Relaxed structures: Fd-3m LuIr2(111) on Fm-3m Au(111)

1 cell of LuIr2(111) on 3 of Au(111), with [10-1] along [1-21]; the film is strained by −4.2% and −4.2% in the plane and +4.0% along its normal. The learned potential PET-MAD placed the film on the substrate, for up to three pairs of terminations. DFT then relaxed up to 6 Å on each side of the interface, with the rest of the substrate held and the rest of the film rigid, and the same atoms of each slab alone.

The interface (15 Au, 12 Ir and 6 Lu atoms), relaxed in r2SCAN+rVV10:
33
Lattice="0 5.0357 0 -4.361 -2.5178 0 0 0 38.4" pbc="T T F"
Au -4.359 -0.842 7.657
Au -2.906 1.676 7.657
Au -1.452 4.194 7.657
Au -2.907 -0.004 10.085
Au -1.454 2.514 10.085
Au 0 5.032 10.085
Au -2.907 -1.679 12.456
Au -1.454 0.839 12.456
Au 0 3.357 12.456
Au -4.335 -0.867 14.815
Au -2.897 1.674 14.824
Au -1.471 4.179 14.822
Au -0.072 -0.039 17.212
Au -1.38 2.444 17.208
Au -2.884 0.067 17.273
Lu -2.893 3.284 19.363
Ir -0.052 3.359 19.548
Lu -1.448 0.773 20.29
Ir -3.637 -0.511 21.709
Ir -3.599 2.011 21.912
Ir -1.41 3.335 22.011
Lu -1.429 0.823 23.563
Ir -2.947 -1.67 24.1
Lu -4.334 0.845 24.72
Ir -2.106 2.077 26.242
Ir -2.118 -0.418 26.292
Ir -4.261 -1.69 26.541
Lu -4.359 0.838 28.001
Ir -1.506 0.848 28.543
Lu -2.931 -1.677 29.336
Ir -0.748 -0.431 30.712
Ir -2.948 0.835 30.744
Ir -0.749 2.103 30.725

The strained slab of Fd-3m LuIr2(111) alone (12 Ir and 6 Lu atoms), relaxed in r2SCAN+rVV10:
18
Lattice="0 5.0357 0 -4.361 -2.5178 0 0 0 25.6" pbc="T T F"
Lu -2.963 3.306 6.926
Ir -0.117 3.357 7.499
Lu -1.472 0.763 8.243
Ir -3.593 -0.564 9.553
Ir -3.616 1.957 9.82
Ir -1.396 3.25 9.92
Lu -1.429 0.77 11.471
Ir -2.958 3.324 11.985
Lu -4.339 0.797 12.611
Ir -2.111 2.028 14.133
Ir -2.123 -0.467 14.183
Ir -4.265 -1.738 14.432
Lu -0.002 3.307 15.892
Ir -1.51 0.799 16.434
Lu -2.936 3.31 17.227
Ir -2.953 0.786 18.635
Ir -0.754 2.054 18.616
Ir -0.752 4.555 18.603

The interface (15 Au, 12 Ir and 6 Lu atoms), relaxed in r2SCAN+rVV10:
33
Lattice="0 5.0357 0 -4.361 -2.5178 0 0 0 38.4" pbc="T T F"
Au -4.359 -0.842 7.435
Au -2.906 1.676 7.435
Au -1.452 4.194 7.435
Au -2.907 -0.004 9.863
Au -1.454 2.514 9.863
Au 0 5.032 9.863
Au -2.907 -1.679 12.234
Au -1.454 0.839 12.234
Au 0 3.357 12.234
Au -4.34 -0.881 14.593
Au -2.918 1.692 14.598
Au -1.406 4.221 14.584
Au -1.404 2.571 16.821
Au -2.916 0.013 16.86
Au -4.305 2.51 17.578
Ir -1.945 1.216 19.142
Ir -2.201 3.725 19.24
Ir -4.207 0.156 19.52
Lu -4.315 -2.461 20.745
Ir -1.494 2.543 21.491
Lu -2.875 0.034 22.051
Ir -0.655 1.25 23.591
Ir -0.696 3.809 23.61
Ir -2.837 2.497 23.898
Lu -2.874 -0.006 25.352
Ir -0.029 0 25.945
Lu -1.399 2.512 26.463
Ir -3.514 1.22 28.023
Ir -3.525 -1.253 28.053
Ir -1.321 -0.021 28.397
Lu -1.405 2.504 29.698
Ir -2.98 -0.002 30.431
Lu -0.008 -0.004 30.984

The strained slab of Fd-3m LuIr2(111) alone (12 Ir and 6 Lu atoms), relaxed in r2SCAN+rVV10:
18
Lattice="0 5.0357 0 -4.361 -2.5178 0 0 0 25.6" pbc="T T F"
Ir -2.207 -1.222 6.964
Ir -2.214 1.277 6.976
Ir -0.02 2.538 7.01
Lu -0.018 0.026 8.296
Ir -1.496 2.549 9.162
Lu -2.904 0.03 9.675
Ir -0.66 1.258 11.237
Ir -0.675 3.83 11.265
Ir -2.832 2.529 11.522
Lu -2.865 0.026 12.994
Ir -0.021 0.032 13.587
Lu -1.391 2.544 14.105
Ir -3.517 -1.221 15.695
Ir -3.506 1.252 15.665
Ir -1.313 0.01 16.039
Lu -1.396 2.536 17.34
Ir -2.972 0.03 18.073
Lu 0 0.028 18.626

The interface (15 Au, 12 Ir and 6 Lu atoms), relaxed in r2SCAN+rVV10:
33
Lattice="0 5.0357 0 -4.361 -2.5178 0 0 0 38.4" pbc="T T F"
Au -4.359 -0.842 6.993
Au -2.906 1.676 6.993
Au -1.452 4.194 6.993
Au -2.907 -0.004 9.421
Au -1.454 2.514 9.421
Au 0 5.032 9.421
Au -2.907 -1.679 11.792
Au -1.454 0.839 11.792
Au 0 3.357 11.792
Au -0.003 1.621 14.111
Au -2.953 1.677 14.12
Au -1.439 4.199 14.234
Au -1.49 2.34 16.439
Au -3.053 0.006 16.478
Au -0.142 4.947 17.143
Lu -2.299 3.618 18.777
Ir -0.106 4.847 20.059
Ir -2.269 1.087 20.534
Ir -0.144 2.321 20.46
Lu -2.359 -1.338 22.023
Ir -3.896 1.265 22.54
Lu -0.915 1.222 23.18
Ir -3.083 -0.003 24.694
Ir -3.099 2.533 24.723
Ir -0.895 3.772 24.923
Lu -0.919 1.266 26.409
Ir -2.438 -1.248 27.008
Lu -3.811 1.266 27.605
Ir -1.589 0.027 29.105
Ir -1.585 2.495 29.092
Ir -3.728 -1.258 29.481
Lu -3.902 1.266 30.983
Ir -1.009 1.262 31.399

The strained slab of Fd-3m LuIr2(111) alone (12 Ir and 6 Lu atoms), relaxed in r2SCAN+rVV10:
18
Lattice="0 5.0357 0 -4.361 -2.5178 0 0 0 25.6" pbc="T T F"
Lu -2.329 3.644 6.57
Ir -0.129 4.868 7.717
Ir -0.164 2.334 8.086
Ir -2.293 1.103 8.156
Lu -2.367 -1.337 9.726
Ir -3.894 1.238 10.185
Lu -0.925 1.216 10.855
Ir -3.092 -0.014 12.349
Ir -3.109 2.522 12.378
Ir -0.905 3.761 12.578
Lu -0.928 1.255 14.064
Ir -2.447 -1.258 14.663
Lu -3.821 1.256 15.26
Ir -1.594 2.484 16.747
Ir -1.598 0.016 16.76
Ir -3.738 -1.268 17.136
Lu -3.911 1.256 18.638
Ir -1.019 1.251 19.054
